Relaxed surfaces of ZrTiN2 (P4/mmm)

Miller indices refer to the conventional cell with roughly a = 3.1 Å, c = 4.4 Å. A slab's termination, or an adsorbate's site, needn't be the most stable one. Unless it was free, the lattice is the bulk crystal's, which may come from another functional.

A (110) slab with OH added as an adsorbate (HN16OTi8Zr8), relaxed in r2SCAN with the first 16 atoms held:
34
Lattice="4.4272 4.4422 0 -4.4272 4.4422 0 0 0 21.6634" pbc="T T F"
N 0 2.221 6.186
N 0 6.663 6.186
Zr 0 0 6.302
N -2.214 4.442 6.327
Zr 0 4.442 6.302
N 2.214 4.442 6.327
Ti -2.214 2.221 6.487
Ti 2.214 2.221 6.487
N 0 0 8.401
N 0 4.442 8.401
N -2.214 2.221 8.474
Zr 0 2.221 8.497
N 2.214 2.221 8.474
Zr 0 6.663 8.497
Ti -2.214 4.442 8.571
Ti 2.214 4.442 8.571
Ti -2.15 2.221 10.624
Ti 2.15 2.221 10.624
Zr 0 0.037 10.657
N -2.214 4.442 10.696
Zr 0 4.406 10.656
N 2.214 4.442 10.696
N 0 2.221 10.803
N 0 6.664 10.783
Ti -2.213 4.442 12.667
Ti 2.213 4.443 12.667
N -2.208 2.222 12.811
N 2.207 2.222 12.811
N 0 4.451 12.909
Zr -0.001 6.663 12.852
N 0 8.876 12.91
Zr 0 2.223 13.241
O -0.003 2.223 15.196
H -0.045 2.21 16.147

A (110) slab with OH added as an adsorbate (HN16OTi8Zr8), relaxed in r2SCAN with the first 16 atoms held:
34
Lattice="4.4272 4.4422 0 -4.4272 4.4422 0 0 0 21.6634" pbc="T T F"
N 0 2.221 6.186
N 0 6.663 6.186
Zr 0 0 6.302
N -2.214 4.442 6.327
Zr 0 4.442 6.302
N 2.214 4.442 6.327
Ti -2.214 2.221 6.487
Ti 2.214 2.221 6.487
N 0 0 8.401
N 0 4.442 8.401
N -2.214 2.221 8.474
Zr 0 2.221 8.497
N 2.214 2.221 8.474
Zr 0 6.663 8.497
Ti -2.214 4.442 8.571
Ti 2.214 4.442 8.571
Ti -2.214 2.263 10.593
Ti -2.214 6.621 10.593
Zr -4.402 4.442 10.667
N -2.213 4.442 10.74
Zr -0.023 4.442 10.661
N 2.215 4.442 10.697
N 0 2.221 10.778
N 0 6.664 10.778
Ti 2.211 4.442 12.656
N 2.212 2.26 12.78
N 2.212 6.624 12.78
Zr -0.002 2.227 12.876
Ti -2.212 4.442 12.946
N 0.054 4.442 12.931
Zr -0.002 6.658 12.876
N 4.379 4.442 12.957
O -2.139 4.442 14.842
H -2.946 4.442 15.362
